Relaxed structures: Fm-3m ZrN(100) on Fm-3m Rb2PtCl6(100)

9 cells of ZrN(100) on 2 of Rb2PtCl6(100), with [01-1] along [001]; the film is strained by +1.2% and +1.2% in the plane and −0.2% along its normal. The learned potential PET-MAD placed the film on the substrate, for up to three pairs of terminations. DFT then relaxed up to 6 Å on each side of the interface, with the rest of the substrate held and the rest of the film rigid, and the same atoms of each slab alone.

The interface (48 Cl, 54 N, 8 Pt, 16 Rb and 54 Zr atoms), relaxed in r2SCAN+rVV10:
180
Lattice="6.9548 6.9548 0 -6.9548 6.9548 0 0 0 48" pbc="T T F"
Cl 3.47 3.472 7.158
Cl 3.47 10.427 7.158
Rb -3.486 6.951 7.477
Rb 3.469 6.951 7.477
Cl -1.814 1.831 9.534
Cl 1.82 1.824 9.546
Cl -1.819 5.121 9.535
Cl 1.814 5.113 9.539
Cl -1.814 8.786 9.534
Cl 1.82 8.779 9.546
Pt -3.476 10.428 9.514
Pt 3.479 10.428 9.514
Cl -1.819 12.076 9.535
Cl 1.814 12.068 9.539
Cl -3.473 3.474 11.845
Cl -3.473 10.429 11.845
Rb 0.003 3.474 11.997
Rb 0.003 10.429 11.997
Rb -3.476 6.95 12.055
Rb 3.479 6.95 12.055
Cl 0 6.952 12.171
Cl 0 13.907 12.171
Pt 0 0 14.507
Cl -1.65 1.65 14.507
Cl 1.65 1.65 14.507
Cl -5.305 5.305 14.507
Cl -1.65 5.305 14.507
Cl 1.65 5.305 14.507
Cl 5.305 5.305 14.507
Pt 0 6.955 14.507
Cl -1.65 8.604 14.507
Cl 1.65 8.604 14.507
Cl 0 0 16.84
Cl 0 6.955 16.84
Rb 0 3.477 16.966
Rb -3.477 6.955 16.966
Rb 3.477 6.955 16.966
Rb 0 10.432 16.966
Cl -3.477 3.477 17.092
Cl 3.477 3.477 17.092
Cl -1.828 1.828 19.424
Cl 1.828 1.828 19.424
Pt -3.477 3.477 19.424
Pt 3.477 3.477 19.424
Cl -5.127 5.127 19.424
Cl -1.828 5.127 19.424
Cl 1.828 5.127 19.424
Cl 5.127 5.127 19.424
Cl -1.828 8.783 19.424
Cl 1.828 8.783 19.424
Rb 0.001 3.477 21.817
Cl 3.476 3.478 21.762
Rb -0.001 10.431 21.82
Cl 3.475 10.432 21.761
Cl -6.947 6.949 21.926
Rb -3.481 6.945 21.869
Cl 0.008 6.957 21.927
Rb 3.474 6.963 21.869
Cl -5.289 5.328 24.411
Cl -1.684 5.324 24.373
Cl 1.698 5.357 24.401
Cl 5.239 5.361 24.381
Pt -0.009 6.953 24.366
Pt 6.946 6.956 24.364
Cl -1.715 8.549 24.38
Cl -5.257 8.552 24.398
Cl 1.667 8.581 24.411
Cl 5.272 8.585 24.37
Rb 0.033 3.475 26.128
Rb -0.088 10.432 26.131
Cl -0.041 6.947 27.078
Cl 6.913 6.965 27.078
N 1.095 3.478 29.323
N -1.203 10.433 29.324
Zr 1.074 1.114 29.388
Zr 3.424 3.478 29.444
Zr 1.074 5.843 29.388
N 3.424 5.808 29.358
Zr 5.773 5.844 29.39
N -3.531 8.103 29.358
Zr -1.182 8.068 29.39
N 3.423 10.433 29.395
Zr -1.226 3.478 29.526
N -1.275 5.735 29.48
Zr -3.532 5.799 29.484
Zr 3.423 8.112 29.484
N 1.166 8.177 29.481
N 5.679 8.176 29.48
Zr 1.117 10.433 29.528
N 1.166 12.689 29.481
N 1.116 1.173 31.573
N -1.214 3.478 31.629
N 3.423 3.478 31.571
N -3.532 5.797 31.607
N 1.116 5.784 31.573
N 5.73 5.784 31.572
N -1.225 8.127 31.573
N 3.423 8.114 31.607
N 1.105 10.433 31.63
Zr 1.114 3.478 31.674
Zr -1.195 5.818 31.701
Zr 3.423 5.789 31.68
Zr -3.532 8.122 31.68
Zr 1.086 8.092 31.702
Zr 5.76 8.093 31.701
Zr -1.222 10.433 31.674
Zr 3.423 10.433 31.715
Zr 1.086 12.774 31.702
Zr 1.105 1.16 33.926
Zr -1.214 3.478 33.926
N 1.105 3.478 33.926
Zr 3.423 3.478 33.926
Zr -3.532 5.796 33.926
N -1.214 5.796 33.926
Zr 1.105 5.796 33.926
N 3.423 5.796 33.926
Zr 5.741 5.796 33.926
N -3.532 8.115 33.926
Zr -1.214 8.115 33.926
N 1.105 8.115 33.926
Zr 3.423 8.115 33.926
N 5.741 8.115 33.926
N -1.214 10.433 33.926
Zr 1.105 10.433 33.926
N 3.423 10.433 33.926
N 1.105 12.751 33.926
N 1.105 1.16 36.212
N -1.214 3.478 36.212
Zr 1.105 3.478 36.212
N 3.423 3.478 36.212
N -3.532 5.796 36.212
Zr -1.214 5.796 36.212
N 1.105 5.796 36.212
Zr 3.423 5.796 36.212
N 5.741 5.796 36.212
Zr -3.532 8.115 36.212
N -1.214 8.115 36.212
Zr 1.105 8.115 36.212
N 3.423 8.115 36.212
Zr 5.741 8.115 36.212
Zr -1.214 10.433 36.212
N 1.105 10.433 36.212
Zr 3.423 10.433 36.212
Zr 1.105 12.751 36.212
Zr 1.104 1.159 38.48
Zr -1.214 3.478 38.48
N 1.105 3.477 38.514
Zr 3.422 3.478 38.48
Zr -3.532 5.796 38.48
N -1.213 5.795 38.514
Zr 1.104 5.796 38.48
N 3.423 5.795 38.514
Zr 5.741 5.796 38.48
N -3.531 8.113 38.514
Zr -1.214 8.114 38.48
N 1.105 8.113 38.514
Zr 3.422 8.114 38.48
N 5.742 8.113 38.514
N -1.213 10.431 38.514
Zr 1.104 10.432 38.48
N 3.423 10.431 38.514
N 1.105 12.75 38.514
Zr 1.105 3.478 40.655
Zr -1.214 5.796 40.655
Zr 3.423 5.796 40.655
Zr -3.532 8.114 40.655
Zr 1.105 8.114 40.655
Zr 5.741 8.114 40.655
Zr -1.213 10.432 40.655
Zr 3.423 10.432 40.655
Zr 1.105 12.751 40.655
N 1.106 1.159 40.845
N -1.213 3.477 40.845
N 3.424 3.477 40.845
N -3.531 5.796 40.845
N 1.106 5.796 40.845
N 5.742 5.796 40.845
N -1.213 8.114 40.845
N 3.424 8.114 40.845
N 1.106 10.432 40.845

The strained slab of Fm-3m ZrN(100) alone (54 N and 54 Zr atoms), relaxed in r2SCAN+rVV10:
108
Lattice="6.9548 6.9548 0 -6.9548 6.9548 0 0 0 25.6" pbc="T T F"
N 1.102 3.48 7.083
N -1.217 5.798 7.083
N 3.42 5.798 7.083
N -3.535 8.116 7.083
N 1.102 8.116 7.083
N 5.738 8.116 7.083
N -1.217 10.434 7.083
N 3.42 10.434 7.083
N 1.102 12.753 7.083
Zr 1.102 1.161 7.235
Zr -1.217 3.48 7.235
Zr 3.42 3.479 7.236
Zr -3.535 5.798 7.236
Zr 1.102 5.798 7.236
Zr 5.739 5.798 7.236
Zr -1.216 8.116 7.236
Zr 3.42 8.116 7.235
Zr 1.102 10.434 7.236
N 1.102 1.162 9.355
N -1.217 3.48 9.355
Zr 1.101 3.48 9.432
N 3.42 3.48 9.355
N -3.535 5.798 9.355
Zr -1.216 5.798 9.432
N 1.102 5.798 9.355
Zr 3.42 5.798 9.432
N 5.738 5.798 9.355
Zr -3.535 8.116 9.432
N -1.217 8.116 9.355
Zr 1.102 8.116 9.432
N 3.42 8.116 9.355
Zr 5.739 8.116 9.432
Zr -1.216 10.435 9.432
N 1.102 10.435 9.355
Zr 3.42 10.434 9.432
Zr 1.102 12.753 9.432
Zr 1.102 1.162 11.657
Zr -1.216 3.48 11.657
N 1.102 3.48 11.657
Zr 3.42 3.48 11.657
Zr -3.535 5.798 11.657
N -1.216 5.798 11.657
Zr 1.102 5.798 11.657
N 3.42 5.798 11.657
Zr 5.738 5.798 11.657
N -3.535 8.116 11.657
Zr -1.216 8.116 11.657
N 1.102 8.116 11.657
Zr 3.42 8.116 11.657
N 5.738 8.116 11.657
N -1.216 10.435 11.657
Zr 1.102 10.435 11.657
N 3.42 10.435 11.657
N 1.102 12.753 11.657
N 1.102 1.162 13.943
N -1.216 3.48 13.943
Zr 1.102 3.48 13.943
N 3.42 3.48 13.943
N -3.535 5.798 13.943
Zr -1.216 5.798 13.943
N 1.102 5.798 13.943
Zr 3.42 5.798 13.943
N 5.738 5.798 13.943
Zr -3.535 8.116 13.943
N -1.216 8.116 13.943
Zr 1.102 8.116 13.943
N 3.42 8.116 13.943
Zr 5.738 8.116 13.943
Zr -1.216 10.435 13.943
N 1.102 10.435 13.943
Zr 3.42 10.435 13.943
Zr 1.102 12.753 13.943
Zr 1.101 1.161 16.212
Zr -1.217 3.479 16.212
N 1.102 3.478 16.245
Zr 3.419 3.479 16.212
Zr -3.535 5.798 16.212
N -1.216 5.797 16.245
Zr 1.101 5.798 16.212
N 3.421 5.797 16.245
Zr 5.738 5.798 16.212
N -3.534 8.115 16.245
Zr -1.217 8.116 16.212
N 1.102 8.115 16.245
Zr 3.42 8.116 16.212
N 5.739 8.115 16.245
N -1.216 10.433 16.245
Zr 1.101 10.434 16.212
N 3.421 10.433 16.245
N 1.102 12.751 16.245
Zr 1.102 3.479 18.387
Zr -1.216 5.798 18.387
Zr 3.42 5.798 18.387
Zr -3.534 8.116 18.387
Zr 1.102 8.116 18.387
Zr 5.739 8.116 18.387
Zr -1.216 10.434 18.387
Zr 3.42 10.434 18.387
Zr 1.102 12.752 18.387
N 1.103 1.161 18.576
N -1.216 3.479 18.576
N 3.421 3.479 18.576
N -3.534 5.797 18.576
N 1.103 5.797 18.576
N 5.739 5.797 18.576
N -1.216 8.116 18.576
N 3.421 8.116 18.576
N 1.103 10.434 18.576
